Relaxed structures from a DFT study of CHCHCHCHCCHCHCH adsorbed on Al-terminated θ-CuAl2(001)

They can include metastable forms and reference structures, such as a clean host or a free molecule. Learned potentials proposed many of the starting structures, and made any amorphous part.

A slab (Al64C8Cu24H7), relaxed in rev-vdW-DF2 with the first 48 atoms held:
103
Lattice="12.0884 0 0 0 12.0884 0 0 0 25" pbc="T T F"
Al 3.979 0.957 6
Al 10.023 0.957 6
Al 0.957 2.065 6
Al 7.001 2.065 6
Al 5.088 3.979 6
Al 11.132 3.979 6
Al 2.065 5.088 6
Al 8.11 5.088 6
Al 3.979 7.001 6
Al 10.023 7.001 6
Al 0.957 8.11 6
Al 7.001 8.11 6
Al 5.088 10.023 6
Al 11.132 10.023 6
Al 2.065 11.132 6
Al 8.11 11.132 6
Cu 0 0 7.218
Cu 6.044 0 7.218
Cu 3.022 3.022 7.218
Cu 9.066 3.022 7.218
Cu 0 6.044 7.218
Cu 6.044 6.044 7.218
Cu 3.022 9.066 7.218
Cu 9.066 9.066 7.218
Al 2.065 0.957 8.435
Al 8.11 0.957 8.435
Al 5.088 2.065 8.435
Al 11.132 2.065 8.435
Al 0.957 3.979 8.435
Al 7.001 3.979 8.435
Al 3.979 5.088 8.435
Al 10.023 5.088 8.435
Al 2.065 7.001 8.435
Al 8.11 7.001 8.435
Al 5.088 8.11 8.435
Al 11.132 8.11 8.435
Al 0.957 10.023 8.435
Al 7.001 10.023 8.435
Al 3.979 11.132 8.435
Al 10.023 11.132 8.435
Cu 0 0 9.653
Cu 6.044 0 9.653
Cu 3.022 3.022 9.653
Cu 9.066 3.022 9.653
Cu 0 6.044 9.653
Cu 6.044 6.044 9.653
Cu 3.022 9.066 9.653
Cu 9.066 9.066 9.653
Al 10.018 0.934 10.791
Al 0.968 2.019 10.813
Al 11.163 3.935 10.803
Al 5.1 3.96 10.791
Al 2.095 5.084 10.811
Al 8.133 5.102 10.823
Al 3.979 6.993 10.816
Al 10.04 7.014 10.798
Al 6.966 8.169 10.785
Al 5.05 10.067 10.82
Al 8.128 11.153 10.787
Al 3.966 0.928 10.946
Al 6.984 2.064 10.876
Al 0.941 8.131 10.853
Al 11.131 10.023 10.951
Al 2.041 11.097 10.958
Cu 6.032 0.045 12.114
Cu 3.036 2.991 12.124
Cu 9.063 3.014 12.135
Cu 0.032 6.034 12.122
Cu 6.065 6.081 12.1
Cu 9.046 9.089 12.098
Cu 12.061 12.042 12.107
Cu 3.03 9.047 12.158
Al 6.888 3.925 13.032
Al 8.253 0.812 13.079
Al 11.106 2.008 13.128
Al 0.899 3.909 13.08
Al 10.002 5.095 13.081
Al 2.213 6.84 13.068
Al 8.125 6.978 13.073
Al 5.212 8.175 13.069
Al 4.09 4.995 13.181
Al 7.077 10.123 13.153
Al 1.851 1.159 13.325
Al 10.838 7.816 13.29
Al 5.01 2.065 13.427
Al 4.316 10.851 13.408
Al 1.121 9.858 13.495
Al 10.096 11.01 13.486
C 11.727 8.949 14.564
C 1.196 11.265 14.892
C 2.266 0.164 15.067
C 11.073 10.204 15.151
C 3.659 11.576 15.205
C 5.17 1.501 15.306
H 0.211 8.391 15.338
C 12.055 11.245 15.508
C 4.691 0.354 15.832
H 3.51 10.669 15.821
H 2.105 0.88 15.899
H 5.873 2.074 15.928
H 10.314 10.024 15.931
H 11.749 12.027 16.224
H 5.053 0.015 16.816

A slab (Al64C8Cu24H7), relaxed in rev-vdW-DF2 with the first 48 atoms held:
103
Lattice="12.0884 0 0 0 12.0884 0 0 0 25" pbc="T T F"
Al 3.979 0.957 6
Al 10.023 0.957 6
Al 0.957 2.065 6
Al 7.001 2.065 6
Al 5.088 3.979 6
Al 11.132 3.979 6
Al 2.065 5.088 6
Al 8.11 5.088 6
Al 3.979 7.001 6
Al 10.023 7.001 6
Al 0.957 8.11 6
Al 7.001 8.11 6
Al 5.088 10.023 6
Al 11.132 10.023 6
Al 2.065 11.132 6
Al 8.11 11.132 6
Cu 0 0 7.218
Cu 6.044 0 7.218
Cu 3.022 3.022 7.218
Cu 9.066 3.022 7.218
Cu 0 6.044 7.218
Cu 6.044 6.044 7.218
Cu 3.022 9.066 7.218
Cu 9.066 9.066 7.218
Al 2.065 0.957 8.435
Al 8.11 0.957 8.435
Al 5.088 2.065 8.435
Al 11.132 2.065 8.435
Al 0.957 3.979 8.435
Al 7.001 3.979 8.435
Al 3.979 5.088 8.435
Al 10.023 5.088 8.435
Al 2.065 7.001 8.435
Al 8.11 7.001 8.435
Al 5.088 8.11 8.435
Al 11.132 8.11 8.435
Al 0.957 10.023 8.435
Al 7.001 10.023 8.435
Al 3.979 11.132 8.435
Al 10.023 11.132 8.435
Cu 0 0 9.653
Cu 6.044 0 9.653
Cu 3.022 3.022 9.653
Cu 9.066 3.022 9.653
Cu 0 6.044 9.653
Cu 6.044 6.044 9.653
Cu 3.022 9.066 9.653
Cu 9.066 9.066 9.653
Al 10.009 0.97 10.815
Al 0.975 2.035 10.831
Al 6.996 2.082 10.796
Al 11.167 3.941 10.804
Al 5.091 3.978 10.815
Al 2.096 5.079 10.818
Al 8.122 5.126 10.836
Al 3.979 6.986 10.829
Al 9.981 6.989 10.802
Al 0.972 8.12 10.841
Al 7.002 8.107 10.816
Al 5.091 10.01 10.81
Al 8.113 11.164 10.792
Al 3.922 0.895 10.853
Al 11.148 10.012 10.868
Al 2.039 11.111 10.892
Cu 3.021 2.951 12.139
Cu 9.085 3.082 12.139
Cu 0.03 5.995 12.09
Cu 3.009 9.056 12.135
Cu 9.052 9.094 12.073
Cu 6.017 12.076 12.113
Cu 12.057 12.081 12.123
Cu 6.074 6.059 12.153
Al 11.182 8.078 12.93
Al 5.17 2.12 13.035
Al 9.996 5.198 13.041
Al 9.879 11.278 13.038
Al 8.041 1.038 13.146
Al 11.149 2.096 13.118
Al 0.954 3.932 13.119
Al 6.958 3.945 13.075
Al 3.972 5.061 13.121
Al 2.129 6.919 13.112
Al 5.106 8.145 13.119
Al 6.991 10.018 13.101
Al 4.003 11.061 13.15
Al 0.94 10.065 13.217
Al 1.885 1.003 13.28
Al 7.938 7.249 13.314
C 9.16 6.339 14.646
C 3.032 12.086 14.61
H 10.134 8.961 14.73
H 3.76 0.785 14.9
C 10.873 8.194 15.033
H 8.721 5.511 15.23
C 0.83 9.69 15.189
C 10.286 6.935 15.309
C 12.068 8.739 15.704
C 2.693 11.313 15.816
H 10.823 6.306 16.039
C 1.809 10.3 16.061
H 0.158 8.382 16.733
H 3.288 11.601 16.691
H 1.812 9.925 17.095

A slab (Al64C8Cu24H7), relaxed in rev-vdW-DF2 with the first 48 atoms held:
103
Lattice="12.0884 0 0 0 12.0884 0 0 0 25" pbc="T T F"
Al 3.979 0.957 6
Al 10.023 0.957 6
Al 0.957 2.065 6
Al 7.001 2.065 6
Al 5.088 3.979 6
Al 11.132 3.979 6
Al 2.065 5.088 6
Al 8.11 5.088 6
Al 3.979 7.001 6
Al 10.023 7.001 6
Al 0.957 8.11 6
Al 7.001 8.11 6
Al 5.088 10.023 6
Al 11.132 10.023 6
Al 2.065 11.132 6
Al 8.11 11.132 6
Cu 0 0 7.218
Cu 6.044 0 7.218
Cu 3.022 3.022 7.218
Cu 9.066 3.022 7.218
Cu 0 6.044 7.218
Cu 6.044 6.044 7.218
Cu 3.022 9.066 7.218
Cu 9.066 9.066 7.218
Al 2.065 0.957 8.435
Al 8.11 0.957 8.435
Al 5.088 2.065 8.435
Al 11.132 2.065 8.435
Al 0.957 3.979 8.435
Al 7.001 3.979 8.435
Al 3.979 5.088 8.435
Al 10.023 5.088 8.435
Al 2.065 7.001 8.435
Al 8.11 7.001 8.435
Al 5.088 8.11 8.435
Al 11.132 8.11 8.435
Al 0.957 10.023 8.435
Al 7.001 10.023 8.435
Al 3.979 11.132 8.435
Al 10.023 11.132 8.435
Cu 0 0 9.653
Cu 6.044 0 9.653
Cu 3.022 3.022 9.653
Cu 9.066 3.022 9.653
Cu 0 6.044 9.653
Cu 6.044 6.044 9.653
Cu 3.022 9.066 9.653
Cu 9.066 9.066 9.653
Al 0.967 2.007 10.822
Al 7.012 2.057 10.801
Al 5.09 3.942 10.805
Al 11.152 3.927 10.799
Al 8.099 5.104 10.819
Al 3.979 6.998 10.843
Al 10.004 6.984 10.79
Al 0.937 8.107 10.815
Al 6.981 8.136 10.795
Al 11.1 10.03 10.827
Al 5.099 10.054 10.836
Al 4.002 0.968 10.921
Al 10.027 0.961 10.878
Al 2.074 5.067 10.862
Al 2.099 11.176 10.85
Al 8.123 11.158 10.918
Cu 6.073 0.033 12.111
Cu 2.991 2.985 12.142
Cu 9.061 3.086 12.063
Cu 0.024 5.974 12.137
Cu 6.04 6.034 12.123
Cu 3.032 9.078 12.136
Cu 9.052 9.071 12.11
Cu 12.039 12.023 12.15
Al 5.252 8.249 13.039
Al 0.879 9.868 13.041
Al 0.715 3.719 13.066
Al 6.86 3.851 13.052
Al 3.98 5.053 13.134
Al 9.971 5.14 13.096
Al 2.141 6.929 13.1
Al 8.093 7.01 13.128
Al 11.085 7.982 13.13
Al 4.047 11.079 13.204
Al 1.855 1.047 13.302
Al 7.982 1.164 13.282
Al 10.889 1.814 13.434
Al 4.991 1.981 13.439
Al 7.151 10.1 13.391
Al 10.302 10.69 13.501
C 3.121 0.161 14.573
C 9.484 1.003 14.63
C 4.188 1.071 15.163
C 7.227 10.907 15.217
C 9.659 11.643 15.177
H 2.605 11.598 15.31
H 9.232 1.721 15.444
H 5.07 10.503 15.378
C 5.847 11.272 15.527
C 5.439 0.495 15.652
H 3.827 1.932 15.753
C 8.35 11.334 15.843
H 10.488 11.617 15.911
H 6.208 1.221 15.958
H 8.26 11.736 16.869

A slab (Al64C8Cu24H7), relaxed in rev-vdW-DF2 with the first 48 atoms held:
103
Lattice="12.0884 0 0 0 12.0884 0 0 0 25" pbc="T T F"
Al 3.979 0.957 6
Al 10.023 0.957 6
Al 0.957 2.065 6
Al 7.001 2.065 6
Al 5.088 3.979 6
Al 11.132 3.979 6
Al 2.065 5.088 6
Al 8.11 5.088 6
Al 3.979 7.001 6
Al 10.023 7.001 6
Al 0.957 8.11 6
Al 7.001 8.11 6
Al 5.088 10.023 6
Al 11.132 10.023 6
Al 2.065 11.132 6
Al 8.11 11.132 6
Cu 0 0 7.218
Cu 6.044 0 7.218
Cu 3.022 3.022 7.218
Cu 9.066 3.022 7.218
Cu 0 6.044 7.218
Cu 6.044 6.044 7.218
Cu 3.022 9.066 7.218
Cu 9.066 9.066 7.218
Al 2.065 0.957 8.435
Al 8.11 0.957 8.435
Al 5.088 2.065 8.435
Al 11.132 2.065 8.435
Al 0.957 3.979 8.435
Al 7.001 3.979 8.435
Al 3.979 5.088 8.435
Al 10.023 5.088 8.435
Al 2.065 7.001 8.435
Al 8.11 7.001 8.435
Al 5.088 8.11 8.435
Al 11.132 8.11 8.435
Al 0.957 10.023 8.435
Al 7.001 10.023 8.435
Al 3.979 11.132 8.435
Al 10.023 11.132 8.435
Cu 0 0 9.653
Cu 6.044 0 9.653
Cu 3.022 3.022 9.653
Cu 9.066 3.022 9.653
Cu 0 6.044 9.653
Cu 6.044 6.044 9.653
Cu 3.022 9.066 9.653
Cu 9.066 9.066 9.653
Al 10.011 0.935 10.782
Al 6.991 2.046 10.826
Al 5.108 3.942 10.785
Al 11.181 3.911 10.814
Al 2.088 5.1 10.779
Al 3.988 6.982 10.798
Al 10.03 7.015 10.805
Al 6.994 8.129 10.81
Al 5.08 10.022 10.781
Al 8.113 11.158 10.808
Al 3.957 0.929 10.866
Al 1.024 1.97 10.924
Al 8.133 5.104 10.857
Al 0.934 8.129 10.854
Al 11.155 10.02 10.889
Al 2.087 11.119 10.868
Cu 2.99 3.021 12.07
Cu 9.029 3.043 12.134
Cu 0.016 6.049 12.121
Cu 6.089 6.009 12.127
Cu 3.026 9.037 12.135
Cu 9.086 9.135 12.126
Cu 0.058 12.061 12.103
Cu 5.99 0.01 12.159
Al 2.191 6.851 13.048
Al 8.167 0.902 13.107
Al 11.059 2.042 13.103
Al 6.796 3.758 13.065
Al 0.901 3.954 13.069
Al 4.042 5.01 13.127
Al 9.991 5.136 13.079
Al 8.143 7.026 13.109
Al 5.162 8.072 13.08
Al 7.01 10.007 13.09
Al 10.938 7.931 13.237
Al 1.067 10.02 13.229
Al 10.092 11.199 13.234
Al 4.866 1.954 13.291
Al 4.299 10.746 13.356
Al 1.58 1.311 13.884
C 11.923 9.05 14.519
C 3.302 1.676 14.898
C 1.128 11.745 15.02
H 0.459 8.43 15.191
C 11.244 10.174 15.235
H 3.542 2.68 15.285
C 3.638 11.309 15.291
C 2.203 10.972 15.422
C 4.014 0.627 15.452
C 11.871 11.38 15.47
H 10.258 10.024 15.703
H 4.26 10.639 15.902
H 11.306 0.072 15.998
H 2.016 10.053 15.998
H 4.911 0.813 16.061

A slab (Al64C8Cu24H7), relaxed in rev-vdW-DF2 with the first 48 atoms held:
103
Lattice="12.0884 0 0 0 12.0884 0 0 0 25" pbc="T T F"
Al 3.979 0.957 6
Al 10.023 0.957 6
Al 0.957 2.065 6
Al 7.001 2.065 6
Al 5.088 3.979 6
Al 11.132 3.979 6
Al 2.065 5.088 6
Al 8.11 5.088 6
Al 3.979 7.001 6
Al 10.023 7.001 6
Al 0.957 8.11 6
Al 7.001 8.11 6
Al 5.088 10.023 6
Al 11.132 10.023 6
Al 2.065 11.132 6
Al 8.11 11.132 6
Cu 0 0 7.218
Cu 6.044 0 7.218
Cu 3.022 3.022 7.218
Cu 9.066 3.022 7.218
Cu 0 6.044 7.218
Cu 6.044 6.044 7.218
Cu 3.022 9.066 7.218
Cu 9.066 9.066 7.218
Al 2.065 0.957 8.435
Al 8.11 0.957 8.435
Al 5.088 2.065 8.435
Al 11.132 2.065 8.435
Al 0.957 3.979 8.435
Al 7.001 3.979 8.435
Al 3.979 5.088 8.435
Al 10.023 5.088 8.435
Al 2.065 7.001 8.435
Al 8.11 7.001 8.435
Al 5.088 8.11 8.435
Al 11.132 8.11 8.435
Al 0.957 10.023 8.435
Al 7.001 10.023 8.435
Al 3.979 11.132 8.435
Al 10.023 11.132 8.435
Cu 0 0 9.653
Cu 6.044 0 9.653
Cu 3.022 3.022 9.653
Cu 9.066 3.022 9.653
Cu 0 6.044 9.653
Cu 6.044 6.044 9.653
Cu 3.022 9.066 9.653
Cu 9.066 9.066 9.653
Al 10.03 0.955 10.816
Al 6.987 2.055 10.791
Al 11.193 3.938 10.796
Al 5.114 3.958 10.765
Al 2.078 5.09 10.793
Al 3.971 6.985 10.801
Al 0.961 8.127 10.799
Al 7.011 8.096 10.819
Al 5.106 9.999 10.76
Al 11.163 10.017 10.802
Al 8.14 11.157 10.795
Al 3.968 0.957 10.914
Al 8.115 5.09 10.853
Al 10.037 7.004 10.85
Al 2.081 11.154 10.912
Al 1.059 1.996 10.983
Cu 9.048 3.041 12.118
Cu 3.088 3.066 12.085
Cu 0.015 6.027 12.138
Cu 6.072 6.001 12.132
Cu 3.043 9.101 12.133
Cu 9.109 9.066 12.12
Cu 0.019 12.063 12.129
Cu 6.049 12.062 12.102
Al 11.166 2.173 13.014
Al 8.098 0.971 13.127
Al 6.77 3.731 13.059
Al 4.014 5.12 13.102
Al 9.966 5.154 13.077
Al 2.102 7.034 13.115
Al 8.138 7.004 13.144
Al 5.145 8.068 13.095
Al 11.304 8.259 13.063
Al 7.042 9.955 13.068
Al 9.967 11.192 13.089
Al 4.365 10.784 13.331
Al 4.901 1.826 13.423
Al 1.329 4.314 13.411
Al 1.089 10.108 13.368
Al 0.987 0.658 14.469
C 11.969 2.327 14.828
C 2.649 1.614 14.944
C 3.951 1.006 15.132
C 0.928 3.351 15.235
C 1.481 10.947 15.277
C 3.978 11.58 15.262
C 2.285 2.858 15.429
H 11.09 2.358 15.495
C 2.833 10.785 15.627
H 4.895 11.233 15.761
H 4.567 1.459 15.934
H 0.807 10.292 15.851
H 2.995 3.52 15.952
H 0.602 4.116 15.954
H 3.096 9.88 16.198
